Relaxed structures: amorphous SiO2/HfO2 with an oxide layer of 75% Ba and 25% Bi

Each slab has the added oxide between SiO2 below and HfO2 above. Learned potentials melted, quenched and relaxed it. DFT then relaxed only its middle, for up to 12 steps.

A slab (Ba6Bi2Hf24O105Si24), relaxed in r2SCAN:
161
Lattice="10.5 0 0 0 10.5 0 0 0 30" pbc="T T F"
O 6.974 1.133 5.372
O 1.548 0.157 5.596
O 4.211 0.313 5.553
O 9.504 0.503 5.562
O 8.792 3.213 5.562
Si 8.408 1.641 5.961
O 10.424 8.464 6.09
Si 5.689 0.572 6.223
O 9.564 5.928 6.21
Si 2.854 0.858 6.268
O 3.076 2.492 6.343
Si 0.152 10.073 6.256
Si 8.686 4.574 6.507
O 7.142 5.053 6.489
O 6.045 9.573 6.717
Si 9.586 7.378 6.987
O 4.683 4.481 7.106
O 8.088 7.968 7.087
O 5.433 1.809 7.259
Si 4.251 2.934 7.405
O 8.391 1.663 7.596
Si 5.97 5.375 7.553
O 5.741 6.997 7.632
Si 6.633 8.383 7.63
O 2.651 0.529 7.879
O 0.504 2.255 7.934
O 0.215 10.229 7.891
O 9.149 4.119 8.001
Si 9.465 2.589 8.398
Si 1.196 0.878 8.513
O 10.138 7.206 8.521
O 3.826 2.789 8.945
O 6.43 4.784 8.988
O 6.766 9.087 9.072
O 2.637 6.071 9.643
Ba 3.539 8.216 9.932
O 1.763 1.227 9.969
O 9.518 2.396 9.981
O 8.136 6.19 10.005
Si 9.698 6.527 9.965
Si 2.896 2.394 10.219
O 0.157 5.269 10.215
Si 6.702 5.54 10.404
O 8.143 0.403 10.473
Si 1.744 5.235 10.623
Si 7.071 9.719 10.552
O 2.116 3.657 10.773
O 5.651 6.613 10.928
O 5.631 10.347 10.997
Si 9.297 1.313 11.15
O 9.826 7.523 11.24
O 3.823 1.76 11.367
O 6.896 4.296 11.461
O 0.055 0.459 11.621
O 1.881 8.977 11.61
O 7.583 8.771 11.765
Si 4.985 0.918 12.06
O 1.834 5.78 12.186
O 8.842 2.172 12.438
Si 8.929 8.056 12.496
Si 0.835 9.775 12.474
O 6.081 1.996 12.581
Si 6.428 3.578 12.813
O 10.128 4.536 13.012
O 10.002 9.075 13.191
O 4.384 10.402 13.183
Ba 5.584 7.386 13.392
Si 9.214 3.313 13.506
Si 1.033 5.271 13.484
O 5.31 4.388 13.632
O 8.227 7.148 13.614
O 1.653 10.464 13.751
O 7.69 3.798 13.93
O 2.012 4.167 14.267
Si 3.175 10.342 14.336
O 0.718 6.408 14.566
O 9.925 2.688 14.822
O 3.347 1.275 15.124
O 3.515 9.078 15.263
O 6.131 2.203 15.523
Hf 5.8 4.359 15.637
Bi 1.431 2.769 15.668
O 5.261 6.209 15.732
Ba 9.132 6.247 15.962
Ba 2.646 6.316 16.18
Ba 8.346 1.538 16.473
Bi 4.778 1.417 16.741
O 4.187 3.694 16.778
O 7.372 4.35 16.928
O 0.817 4.422 16.964
O 6.6 10.313 17.477
Ba 4.132 8.981 17.882
O 2.048 0.051 18.472
O 9.39 0.1 18.514
O 1.826 7.826 18.474
O 9.32 8.045 18.528
O 9.297 5.328 18.64
O 6.271 7.834 18.607
O 5.908 2.581 18.685
O 2.276 2.727 18.671
O 9.289 2.808 18.67
Hf 4.059 3.872 18.833
Hf 7.66 9.344 18.829
Hf 0.544 4.137 18.95
Hf 7.545 4.186 18.962
O 2.701 5.314 19.003
Hf 0.514 9.42 18.996
O 5.557 5.171 19.164
O 4.224 0.393 19.941
Hf 2.347 1.294 20.072
Hf 9.32 6.738 20.148
O 7.479 0.372 20.175
Hf 9.323 1.494 20.203
Hf 5.98 6.835 20.249
Hf 2.185 6.861 20.178
O 0.554 5.655 20.348
Hf 5.807 1.477 20.378
O 7.639 5.658 20.422
O 0.541 0.361 20.461
O 0.523 2.848 20.604
O 4.088 2.872 20.638
O 4.07 7.616 20.55
O 0.531 8.171 20.645
O 7.6 2.879 20.653
O 7.656 8.176 20.658
O 2.323 4.614 22.265
O 5.835 4.612 22.267
O 9.331 4.614 22.268
O 2.327 9.861 22.26
O 5.835 9.861 22.262
O 9.33 9.862 22.261
O 2.325 2.085 22.459
O 5.831 2.084 22.457
O 9.328 2.085 22.462
O 2.329 7.334 22.46
O 5.827 7.332 22.456
O 9.327 7.333 22.46
Hf 4.078 3.198 22.744
Hf 7.58 3.202 22.749
Hf 0.577 8.448 22.742
Hf 4.079 8.448 22.745
Hf 7.578 8.45 22.742
Hf 0.577 3.201 22.751
Hf 2.327 0.609 23.846
Hf 5.83 0.613 23.846
Hf 9.328 0.61 23.848
Hf 2.326 5.862 23.851
Hf 5.828 5.864 23.851
Hf 9.327 5.863 23.853
O 0.58 4.566 24.227
O 4.075 4.567 24.215
O 7.583 4.568 24.226
O 0.58 9.813 24.216
O 4.079 9.816 24.215
O 7.581 9.816 24.218
O 0.577 1.756 24.277
O 4.079 1.757 24.269
O 7.577 1.759 24.276
O 0.576 7.01 24.274
O 4.079 7.01 24.277
O 7.574 7.011 24.274

A slab (Ba6Bi2Hf24O105Si24), relaxed in r2SCAN:
161
Lattice="10.5 0 0 0 10.5 0 0 0 30" pbc="T T F"
O 3.003 5.303 5.383
O 2.218 7.992 5.416
O 0.328 6.162 5.616
O 0.389 10.054 5.653
O 3.007 0.001 5.946
O 3.948 2.685 5.937
Si 1.937 6.441 5.921
O 8.006 0.011 6.074
O 9.13 8.247 6.142
Si 4.059 4.326 6.229
O 5.602 4.932 6.163
Si 1.809 9.397 6.178
O 8.254 5.712 6.381
Si 9.46 9.825 6.437
Si 9.542 6.713 6.494
Si 3.913 1.186 6.656
O 5.473 0.71 6.811
Si 6.841 5.403 7.161
Si 6.946 0.243 7.317
O 0.921 4.015 7.35
O 2.064 6.485 7.546
O 3.537 4.511 7.71
O 1.465 8.93 7.741
O 9.767 10.467 7.927
O 6.519 6.773 7.984
O 10.076 6.903 8.021
O 3.166 1.264 8.101
O 7.048 4.171 8.216
Si 2.002 4.614 8.238
O 6.835 9.361 8.188
O 7.665 1.368 8.269
Si 1.074 7.456 8.382
Si 9.141 1.09 8.943
Si 6.793 7.977 9.043
O 10.055 2.446 9.179
Si 4.01 1.546 9.502
O 4.631 0.053 9.637
O 5.242 2.676 9.568
Si 6.507 3.729 9.678
O 1.929 4.973 9.81
O 8.141 7.723 9.895
O 1.264 7.313 9.958
O 5.508 8.088 9.996
O 9.891 4.962 10.066
O 9.027 0.353 10.404
O 7.835 3.191 10.426
Si 9.458 3.443 10.392
O 5.958 4.999 10.608
O 2.966 1.805 10.652
Si 5.218 9.523 10.698
Si 0.651 5.807 10.755
Ba 1.413 10.235 10.792
O 6.594 10.114 11.223
Si 8.668 7.499 11.424
O 10.127 6.886 11.63
Si 8.105 10.413 11.745
O 4.054 9.174 11.777
O 9.951 3.133 11.899
Ba 3.559 3.854 12.001
Si 6.186 5.754 12.061
O 8.738 8.943 12.148
O 1.188 5.052 12.164
O 7.569 6.557 12.175
O 4.928 6.749 12.389
O 8.105 0.898 12.939
Si 0.419 3.829 13.048
Si 4.437 8.176 13.046
O 6.086 4.578 13.149
O 1.587 2.644 13.196
O 1.048 10.444 13.168
Si 1.701 1.168 14.008
O 3.167 8.056 14.021
O 5.486 8.963 13.979
O 3.284 0.921 14.328
O 10.376 4.319 14.441
O 3.958 3.997 14.605
Si 5.517 4.344 14.711
Ba 0.585 8.224 14.737
Bi 9.178 1.11 14.968
O 6.564 3.268 15.308
Hf 4.048 9.843 15.345
O 0.901 1.411 15.403
O 5.602 5.786 15.513
O 9.223 9.593 15.486
Ba 7.195 7.965 15.862
Bi 3.692 6.583 16.139
O 2.265 9.498 16.278
O 5.41 0.281 16.424
Ba 2.335 3.152 16.628
O 4.714 8.296 16.649
O 8.246 1.249 16.899
Hf 6.314 2.031 16.904
Ba 9.118 4.517 17.119
O 4.677 3.214 17.502
O 10.45 6.388 17.81
O 3.493 0.88 18.122
O 7.114 3.51 18.149
O 3.859 5.898 18.129
O 6.925 6.204 18.097
O 7.182 9.098 18.111
O 0.141 1.046 18.16
Hf 1.803 10.159 18.179
O 0.187 8.994 18.459
Hf 8.944 10.181 18.481
Hf 5.552 4.747 18.601
Hf 5.212 9.926 18.61
O 6.629 1.018 18.708
O 3.116 8.829 18.914
O 1.99 3.151 19.246
O 9.213 3.304 19.625
Hf 10.416 7.172 19.583
Hf 7.209 7.413 19.707
Hf 3.681 2.065 19.799
Hf 0.318 2.167 19.829
Hf 3.637 7.147 19.805
O 5.398 8.368 19.847
Hf 7.406 2.429 19.896
O 8.816 8.602 19.882
O 5.395 3.247 20.063
O 1.859 0.69 20.25
O 8.865 0.804 20.168
O 8.802 6.071 20.229
O 1.793 6.408 20.187
O 4.913 0.488 20.306
O 5.331 5.907 20.274
O 0.068 1.904 21.902
O 3.569 1.902 21.905
O 7.066 1.903 21.902
O 3.57 7.15 21.889
O 0.076 7.15 21.886
O 7.073 7.153 21.888
O 0.071 4.623 22.086
O 3.573 4.62 22.088
O 7.071 4.624 22.081
O 0.073 9.877 22.09
O 3.571 9.875 22.093
O 7.07 9.877 22.097
Hf 1.821 0.491 22.384
Hf 5.32 0.492 22.389
Hf 8.822 0.492 22.386
Hf 1.823 5.738 22.369
Hf 5.322 5.739 22.367
Hf 8.822 5.741 22.367
Hf 0.069 3.156 23.484
Hf 3.572 3.155 23.487
Hf 7.071 3.159 23.482
Hf 0.073 8.399 23.474
Hf 3.571 8.399 23.477
Hf 7.072 8.401 23.478
O 1.821 7.102 23.845
O 5.325 7.107 23.84
O 8.824 7.108 23.84
O 1.817 1.857 23.859
O 5.322 1.86 23.862
O 8.819 1.862 23.858
O 1.821 4.3 23.902
O 5.323 4.305 23.903
O 8.818 4.306 23.901
O 1.821 9.544 23.906
O 5.318 9.548 23.912
O 8.824 9.548 23.907

A slab (Ba6Bi2Hf24O105Si24), relaxed in r2SCAN:
161
Lattice="10.5 0 0 0 10.5 0 0 0 30" pbc="T T F"
O 7.656 1.917 5.542
O 2.867 2.865 5.506
O 5.545 3.432 5.473
O 0.218 3.483 5.468
O 0.972 0.906 5.604
O 0.403 8.743 5.661
O 8.999 10.304 5.661
O 10.279 6.094 5.778
O 8.203 4.44 5.877
Si 1.363 2.436 5.995
Si 7.058 3.302 6.089
Si 9.795 4.607 6.228
O 2.228 7.192 6.191
Si 0.024 10.211 6.183
Si 7.805 0.562 6.406
Si 4.264 2.882 6.352
Si 0.621 7.326 6.402
O 6.435 10.212 6.402
O 4.045 9.175 6.651
O 4.459 1.349 6.881
Si 3.308 7.849 7.2
Si 5.028 10.358 7.184
O 4.31 6.599 7.49
O 1.403 2.57 7.616
O 4.238 3.925 7.609
O 6.815 3.069 7.66
O 10.083 4.404 7.84
O 0.079 10.281 7.82
O 8.265 0.832 7.951
O 2.075 5.135 8.021
O 0.199 7.421 7.986
Si 3.682 5.298 8.243
Si 1.043 3.939 8.416
O 2.537 8.238 8.588
O 5.268 10.115 8.764
Si 9.358 0.05 8.872
Si 1.169 7.738 9.203
O 8.807 9.043 9.196
Si 6.776 3.31 9.325
O 7.543 4.681 9.734
O 3.928 5.635 9.774
O 5.257 3.456 9.921
O 1.165 3.818 10.001
O 9.796 0.728 10.267
Si 5.222 9.735 10.338
O 7.318 2.191 10.429
Si 8.178 8.505 10.592
O 0.793 7.616 10.661
O 6.739 9.165 10.725
Si 4.599 4.628 10.844
O 8.021 6.94 10.875
O 5.243 0.73 10.952
O 4.218 8.798 11.077
Si 7.441 5.436 11.205
Si 6.372 1.591 11.648
Si 1.681 3.973 11.557
O 5.793 5.469 11.573
Si 10.048 0.021 11.725
O 3.319 4.1 11.672
O 9.235 9.102 11.722
O 1.151 10.402 11.954
O 1.153 2.514 12.14
O 3.401 1.448 12.442
O 0.945 5.057 12.427
O 8.176 4.83 12.458
O 7.142 0.592 12.663
Si 1.863 1.174 12.745
O 5.657 2.598 12.736
O 9.542 0.792 13.059
Ba 0.439 7.394 13.217
Ba 5.558 8.625 13.303
Si 4.389 1.984 13.636
Ba 9.802 3.392 13.755
Si 8.151 0.432 13.952
O 1.709 1.011 14.32
O 7.997 9.422 14.433
O 4.579 0.658 14.547
O 3.894 3.235 14.551
O 8.067 1.602 15.05
Bi 6.481 4.764 14.962
O 1.282 9.015 15.218
O 4.083 8.65 15.268
Hf 2.862 10.276 15.49
O 8.472 5.069 15.579
O 5.873 6.682 15.846
O 10.355 6.815 15.851
O 1.275 3.945 15.957
O 6.322 3.406 16.503
Ba 8.05 7.97 16.459
Bi 3.231 3.36 16.559
Hf 10.19 4.892 16.668
O 2.579 6.594 16.785
Hf 1.15 7.949 16.861
O 2.798 1.226 17.004
Hf 4.322 7.494 16.958
Hf 7.795 2.157 17.14
O 9.477 3.082 17.28
O 2.785 9.192 17.371
O 8.358 0.233 17.637
O 4.746 5.941 18.32
O 10.183 5.725 18.426
O 0.063 8.788 18.438
O 5.081 8.98 18.355
O 4.93 1.669 18.489
Hf 3.746 0.074 18.613
O 7.446 2.719 19.113
O 7.616 8.115 19.321
Hf 8.769 9.77 19.285
Ba 0.68 2.1 19.494
O 2.248 4.421 19.574
O 2.211 10.413 19.811
Ba 7.625 5.295 19.99
Hf 3.897 5.535 19.973
O 2.255 7.086 20.032
Hf 5.981 1.933 20.126
O 7.226 0.131 20.201
Hf 0.687 5.565 20.163
Hf 5.972 8.909 20.201
Hf 1.127 8.796 20.259
O 4.763 0.109 20.59
O 4.994 3.814 20.609
O 10.121 10.419 20.605
O 10.012 4.016 20.689
O 4.977 7.201 20.724
O 10.163 7.292 20.735
O 0.908 1.982 22.323
O 6.157 1.981 22.322
O 0.91 5.482 22.325
O 6.16 5.483 22.324
O 0.909 8.981 22.323
O 6.159 8.981 22.324
O 3.63 1.98 22.518
O 8.881 1.979 22.517
O 3.63 5.478 22.519
O 8.881 5.478 22.519
O 3.631 8.977 22.519
O 8.88 8.979 22.519
Hf 4.744 0.229 22.806
Hf 9.994 0.229 22.806
Hf 4.744 3.728 22.807
Hf 9.996 3.728 22.807
Hf 4.745 7.228 22.808
Hf 9.995 7.229 22.807
Hf 2.159 1.977 23.907
Hf 7.408 1.977 23.907
Hf 2.159 5.477 23.909
Hf 7.409 5.477 23.909
Hf 2.159 8.976 23.909
Hf 7.409 8.976 23.907
O 0.863 0.231 24.28
O 3.304 0.227 24.329
O 6.112 0.232 24.28
O 8.554 0.227 24.33
O 0.862 3.731 24.281
O 3.305 3.727 24.332
O 6.113 3.731 24.279
O 8.555 3.727 24.331
O 0.862 7.232 24.283
O 3.303 7.225 24.331
O 6.112 7.231 24.282
O 8.553 7.226 24.331

A slab (Ba6Bi2Hf24O105Si24), relaxed in r2SCAN:
161
Lattice="10.5 0 0 0 10.5 0 0 0 30" pbc="T T F"
O 1.528 5.65 5.409
O 10.086 7.745 5.508
O 4.692 8.739 5.55
O 2.357 2.89 5.61
O 7.409 8.107 5.597
O 2.846 0.21 5.658
O 0.362 1.265 5.684
O 3.949 4.829 6.034
O 2.122 8.178 6.029
Si 0.961 7.053 6.09
O 8.904 10.155 6.078
Si 1.901 1.433 6.172
Si 2.369 4.428 6.164
Si 8.849 8.543 6.229
O 8.444 2.309 6.31
O 6.804 4.389 6.322
Si 3.306 9.261 6.256
Si 5.981 8.136 6.36
Si 9.491 1.085 6.53
Si 5.364 5.053 6.804
O 5.612 6.641 6.843
Si 8.04 3.655 7.133
O 9.398 4.539 7.385
O 1.598 4.3 7.619
O 0.579 6.617 7.608
O 6.166 9.104 7.668
O 1.927 1.31 7.805
O 8.875 8.168 7.804
O 3.611 9.394 7.856
O 9.86 1.13 8.117
Si 0.256 5.11 8.123
O 5.057 4.369 8.234
O 7.438 3.297 8.61
Si 4.966 9.235 8.747
O 7.125 6.041 8.794
Si 0.757 1.27 8.921
Si 8.046 7.346 9.018
Si 6.351 4.347 9.349
O 5.213 0.087 9.648
O 0.471 5.247 9.712
O 1.094 10.347 9.732
O 4.616 8.021 9.791
O 0.656 2.435 10.005
O 7.382 8.532 9.975
O 9.188 6.957 10.099
O 5.259 3.496 10.362
Si 0.052 6.478 10.739
O 7.311 4.675 10.802
Bi 9.669 3.549 11.038
O 0.925 7.856 10.954
Si 0.683 9.5 11.023
Si 5.624 0.186 11.198
O 9.578 9.709 11.209
Si 8.054 9.178 11.291
O 7.238 0.106 11.45
Si 4.648 7.78 11.414
O 5.821 6.656 11.678
Si 4.806 3.116 11.837
O 5.106 9.321 11.945
O 5.133 1.496 12.027
Si 6.613 5.328 12.101
O 10.408 5.592 12.065
O 3.283 3.375 12.295
O 3.441 7.363 12.324
O 1.404 10.014 12.389
O 7.963 8.329 12.669
O 5.712 4.137 12.809
O 9.681 2.521 12.857
O 7.672 5.705 13.277
Bi 8.909 0.768 13.666
Ba 1.439 7.123 13.747
Si 2.634 3.288 13.821
Si 1.606 0.175 13.91
O 1.983 1.757 13.882
Si 7.977 7.239 13.938
O 1.575 4.445 14.154
O 0.143 0.061 14.637
O 9.4 7.108 14.639
Ba 5.254 9.608 14.586
O 2.686 9.838 14.745
O 6.683 7.531 14.841
O 3.809 3.327 14.923
Ba 9.66 4.299 14.966
O 8.38 1.959 15.228
Ba 5.234 5.31 15.406
O 5.875 0.867 16.216
Ba 3.322 1.548 16.691
Hf 7.332 2.016 16.903
O 6.359 3.766 17.018
O 9.017 3.279 17.437
Ba 9.835 9.372 17.83
O 7.701 0.655 18.454
O 1.425 8.169 18.524
O 7.595 8.24 18.497
O 1.443 0.407 18.582
O 1.121 3.054 18.682
O 4.281 3.075 18.697
O 0.987 5.533 18.7
O 4.398 5.593 18.654
O 4.5 8.338 18.677
O 4.458 0.34 18.786
O 7.943 5.378 18.834
Hf 6.072 4.408 18.949
Hf 9.828 4.285 18.95
Hf 6.173 9.459 19.106
Hf 2.677 4.269 19.235
Hf 2.792 9.444 19.211
O 6.436 2.766 20.038
O 9.72 7.997 20.09
Hf 1.006 1.586 20.173
O 9.6 2.8 20.245
Hf 0.942 6.991 20.181
Hf 8.008 6.961 20.168
Hf 8.101 1.458 20.325
Hf 4.497 1.705 20.26
Hf 4.481 6.946 20.279
O 2.721 2.81 20.631
O 6.209 8.102 20.596
O 6.279 0.291 20.718
O 9.774 0.328 20.651
O 9.762 5.549 20.699
O 2.757 5.569 20.732
O 6.111 5.552 20.687
O 2.762 8.083 20.68
O 2.754 0.312 20.764
O 0.986 1.464 22.378
O 4.487 1.463 22.38
O 7.989 1.465 22.379
O 0.989 6.712 22.377
O 4.488 6.713 22.375
O 7.987 6.715 22.377
O 0.992 4.187 22.574
O 4.49 4.186 22.574
O 7.99 4.188 22.573
O 0.994 9.438 22.575
O 4.49 9.436 22.575
O 7.99 9.438 22.574
Hf 2.743 0.051 22.865
Hf 6.24 0.052 22.864
Hf 9.742 0.051 22.862
Hf 2.741 5.301 22.861
Hf 6.24 5.302 22.861
Hf 9.741 5.301 22.86
Hf 0.991 2.715 23.962
Hf 4.49 2.716 23.964
Hf 7.991 2.716 23.962
Hf 0.991 7.965 23.962
Hf 4.49 7.964 23.962
Hf 7.989 7.965 23.961
O 2.738 1.423 24.334
O 6.24 1.423 24.334
O 9.741 1.419 24.334
O 2.742 6.672 24.331
O 6.238 6.672 24.332
O 9.739 6.67 24.332
O 2.741 3.864 24.391
O 6.241 3.863 24.388
O 9.74 3.861 24.385
O 2.741 9.113 24.393
O 6.24 9.113 24.39
O 9.741 9.11 24.385

A slab (Ba6Bi2Hf24O105Si24), relaxed in r2SCAN:
161
Lattice="10.5 0 0 0 10.5 0 0 0 30" pbc="T T F"
O 2.196 9.582 5.302
O 3.457 1.497 5.441
O 4.907 9.695 5.46
O 2.229 6.995 5.587
O 3.56 4.339 5.684
O 10.252 8.343 5.817
Si 3.481 10.419 5.872
Si 1.383 8.343 6.02
O 7.583 8.795 6.072
Si 3.714 2.834 6.371
Si 2.72 5.62 6.351
Si 6.082 9.27 6.537
O 10.402 2.577 6.582
O 9.355 0.16 6.657
O 1.267 4.969 6.671
Si 9.071 9.065 6.728
O 5.261 2.635 6.891
Si 0.986 3.529 7.345
O 6.335 0.138 7.352
Si 9.438 1.567 7.438
O 5.471 8.047 7.4
O 2.467 2.821 7.468
O 3.37 10.364 7.512
O 7.912 2.169 7.59
O 3.667 6.087 7.597
O 1.453 8.596 7.626
Si 6.341 1.71 7.707
O 9.073 8.654 8.316
Si 4.519 7.212 8.409
Si 2.511 9.425 8.53
O 0.241 3.894 8.719
O 10.253 1.353 8.831
O 9.43 6.233 9.057
O 3.45 8.221 9.12
O 5.641 1.628 9.168
Si 8.999 7.688 9.611
Si 0.076 5.223 9.704
O 5.341 6.737 9.692
O 2.013 10.158 9.839
O 1.594 5.805 9.962
Ba 4.412 3.965 10.249
O 7.542 7.85 10.259
O 5.604 9.566 10.255
Si 5.503 0.663 10.497
Si 10.201 1.385 10.486
O 6.737 3.789 10.574
Si 5.995 7.992 10.692
O 9.05 2.465 10.848
O 3.953 1.113 10.943
O 1.288 1.85 10.915
O 9.992 7.766 10.926
Si 2.372 0.648 11.088
O 9.916 0.026 11.22
O 9.939 5.084 11.222
O 6.669 1.242 11.444
Si 7.538 2.706 11.392
Bi 2.421 6.903 11.649
Si 9.844 6.497 12.045
O 5.46 7.659 12.121
O 3.248 5.094 12.334
O 2.243 10.335 12.479
O 0.739 6.697 12.882
O 7.638 3.096 12.976
O 8.655 6.834 13.025
Ba 9.971 9.392 13.307
O 5.042 3.568 13.367
Si 3.691 4.453 13.788
Si 6.457 3.048 14.088
Si 2.502 10.327 14.133
O 2.596 3.349 14.246
Ba 6.359 6.652 14.246
O 4.07 0.099 14.39
O 6.323 1.471 14.531
O 10.404 3.05 14.625
O 1.534 1.021 14.698
O 1.906 8.96 14.661
O 4.026 5.522 14.92
Si 1.398 2.612 15.07
Bi 9.644 4.992 15.089
Si 5.42 0.334 15.274
O 6.801 4.018 15.299
O 6.241 9.435 15.427
O 0.873 5.608 16.147
O 8.064 7.052 16.495
O 1.554 2.874 16.649
O 4.984 0.987 16.703
Ba 2.508 7.567 16.848
Ba 4.64 3.864 17.061
O 9.188 4.37 17.081
Hf 6.865 8.522 17.251
Ba 8.879 1.749 17.468
O 5.136 7.768 17.735
Hf 0.882 4.427 17.846
O 7.105 10.32 18.02
Hf 8.38 5.899 18.241
Hf 5.534 0.938 18.645
O 6.558 5.081 18.601
O 2.648 4.67 18.654
O 6.771 2.445 18.95
O 10.377 6.064 18.878
O 1.765 9.046 18.944
O 3.896 2.194 18.954
O 10.49 3.091 19.033
O 7.449 7.604 18.975
Hf 5.647 6.821 19.63
O 3.564 6.852 19.604
O 9.734 0.496 19.654
O 4.381 10.395 19.967
Hf 0.325 9.434 20.316
O 8.373 5.269 20.351
Hf 3.323 8.675 20.391
Hf 6.857 3.822 20.488
Hf 10.476 2.036 20.642
Hf 3.141 4.911 20.614
Hf 3.395 1.559 20.73
O 5.237 5.177 20.734
O 1.564 0.537 20.882
Hf 10.13 6.121 20.932
O 9.46 7.989 20.872
O 1.959 3.035 21.088
O 1.523 5.702 21.147
O 5.213 8.1 21.092
O 5.143 2.637 21.2
O 8.656 2.776 21.18
O 1.656 8.226 21.283
O 3.457 4.309 22.795
O 6.959 4.311 22.794
O 10.458 4.31 22.794
O 3.454 9.557 22.775
O 6.957 9.558 22.778
O 10.458 9.558 22.776
O 3.462 1.784 22.984
O 6.961 1.786 22.986
O 10.459 1.787 22.985
O 3.459 7.032 22.979
O 6.959 7.032 22.977
O 10.458 7.032 22.977
Hf 1.711 2.901 23.28
Hf 5.21 2.901 23.281
Hf 8.71 2.902 23.28
Hf 1.709 8.149 23.26
Hf 5.209 8.149 23.26
Hf 8.709 8.148 23.261
Hf 3.46 0.31 24.363
Hf 6.961 0.312 24.365
Hf 10.46 0.312 24.363
Hf 3.458 5.569 24.374
Hf 6.958 5.569 24.375
Hf 10.459 5.568 24.373
O 1.707 4.276 24.749
O 5.209 4.277 24.749
O 8.707 4.276 24.749
O 1.71 9.524 24.729
O 5.207 9.523 24.727
O 8.712 9.521 24.728
O 1.71 1.462 24.8
O 5.212 1.461 24.802
O 8.71 1.461 24.802
O 1.708 6.718 24.794
O 5.208 6.719 24.796
O 8.708 6.718 24.795

A slab (Ba6Bi2Hf24O105Si24), relaxed in r2SCAN:
161
Lattice="10.5 0 0 0 10.5 0 0 0 30" pbc="T T F"
O 2.8 1.732 5.415
O 3.78 4.45 5.508
O 2.109 9.531 5.648
O 5.702 6.305 5.763
O 2.849 6.98 5.84
Si 3.501 2.99 6.197
Si 4.111 5.93 6.159
O 8.087 7.658 6.234
Si 2.239 0.499 6.346
O 0.204 7.961 6.546
Si 1.842 8.138 6.489
O 8.111 5.045 6.636
Si 7.133 6.383 6.635
O 4.866 2.257 6.687
O 0.777 1.049 6.772
O 9.102 10.183 6.751
Si 9.228 8.556 7.003
O 8.94 2.442 7.06
Si 9.775 1.052 7.36
O 2.535 3.349 7.462
O 3.264 0.193 7.627
Si 8.142 3.76 7.661
O 4.159 5.885 7.783
O 6.579 3.515 7.939
O 2.259 8.384 8.058
Si 5.511 2.351 8.162
O 6.653 6.576 8.178
O 4.837 8.443 8.191
Si 3.508 9.333 8.521
Si 5.133 6.892 8.626
O 8.918 8.432 8.593
O 6.283 1.079 8.807
O 9.939 0.973 8.98
Si 2.794 3.078 9.031
O 4.367 2.756 9.23
O 8.663 4.085 9.172
O 1.946 1.65 9.459
O 2.285 4.228 9.97
Si 9.268 9.22 10.033
Si 0.605 1.048 10.144
O 3.593 9.568 10.1
O 4.975 6.683 10.209
Si 6.83 0.754 10.291
O 7.955 10.113 10.338
Si 7.734 3.723 10.522
O 0.243 9.929 10.502
O 6.361 4.559 10.577
Ba 0.335 5.494 10.636
O 7.518 2.15 10.668
O 9.256 7.952 11.015
O 5.594 0.416 11.261
Si 5.843 5.908 11.346
O 0.324 2 11.423
Si 4.307 9.884 11.569
O 8.619 4.114 11.789
O 7.099 6.746 11.881
O 3.224 0.182 12.412
Si 8.452 7.514 12.392
O 4.884 8.613 12.374
O 4.927 5.463 12.59
O 9.57 6.451 12.846
Ba 4.197 2.474 12.978
Si 0.427 2.581 12.987
O 0.495 4.245 12.976
Si 8.233 3.497 13.324
O 8.065 8.721 13.349
O 6.827 2.813 13.443
O 9.398 2.308 13.541
O 1.555 1.907 13.848
Ba 1.561 9.203 13.791
Si 10.247 5.389 14.008
Si 4.344 5.535 14.134
O 3.108 4.539 14.24
O 8.703 4.709 14.274
O 0.887 6.581 14.305
Bi 5.755 8.216 14.349
O 3.794 7.065 14.485
Ba 7.999 0.522 14.864
O 5.479 5.168 15.223
O 5.227 10.079 15.203
O 0.154 10.344 15.494
O 0.186 4.661 15.629
Bi 2.131 5.97 15.923
Ba 1.414 2.038 16.521
O 6.434 2.363 16.501
O 8.565 6.066 16.626
O 8.286 8.985 16.624
Si 9.537 4.821 16.842
Hf 5.455 4.029 16.931
O 1.174 7.89 16.91
O 8.828 3.412 17.086
O 3.603 3.661 17.142
O 5.568 8.005 17.052
Hf 10.248 9.394 17.156
Hf 5.031 9.984 17.219
O 3.372 0.358 17.804
Hf 7.85 7.498 17.818
O 9.214 0.852 17.929
O 6.503 0.319 18.242
Hf 7.613 2.126 18.16
O 10.484 5.213 18.151
O 6.311 5.697 18.19
O 3.059 6.428 18.328
O 0.899 10.349 18.537
O 9.682 7.896 18.628
Hf 4.838 7.073 18.85
O 5.87 3.248 18.912
Hf 1.144 7.079 18.917
O 4.579 9.038 19.198
O 0.398 2.786 19.42
O 6.855 8.097 19.508
Hf 2.852 10.131 19.741
Hf 10.198 0.942 19.754
O 8.269 3.266 19.788
Ba 3.144 3.418 19.863
O 1.984 8.415 19.992
Hf 9.997 4.46 20.052
Hf 6.717 4.696 20.054
Hf 6.438 9.961 20.116
O 8.227 0.529 20.444
O 1.119 5.683 20.438
O 8.392 5.753 20.437
O 4.998 5.813 20.475
O 4.763 0.609 20.551
O 1.563 0.906 20.631
O 3.091 4.592 22.172
O 6.59 4.591 22.174
O 10.09 4.593 22.175
O 3.091 9.841 22.172
O 6.59 9.841 22.173
O 10.089 9.843 22.171
O 3.091 1.868 22.368
O 6.591 1.869 22.37
O 10.09 1.869 22.369
O 3.091 7.119 22.37
O 6.592 7.118 22.369
O 10.092 7.12 22.366
Hf 1.34 0.756 22.654
Hf 4.841 0.756 22.657
Hf 8.339 0.757 22.656
Hf 1.34 6.006 22.657
Hf 4.841 6.006 22.657
Hf 8.341 6.006 22.657
Hf 3.091 3.342 23.755
Hf 6.591 3.343 23.757
Hf 10.091 3.342 23.757
Hf 3.091 8.592 23.757
Hf 6.592 8.591 23.756
Hf 10.091 8.591 23.755
O 1.344 4.636 24.129
O 4.837 4.637 24.13
O 8.337 4.638 24.131
O 1.339 9.887 24.128
O 4.84 9.886 24.13
O 8.339 9.886 24.129
O 1.34 2.196 24.18
O 4.84 2.196 24.181
O 8.341 2.197 24.182
O 1.34 7.446 24.182
O 4.841 7.446 24.181
O 8.343 7.446 24.182
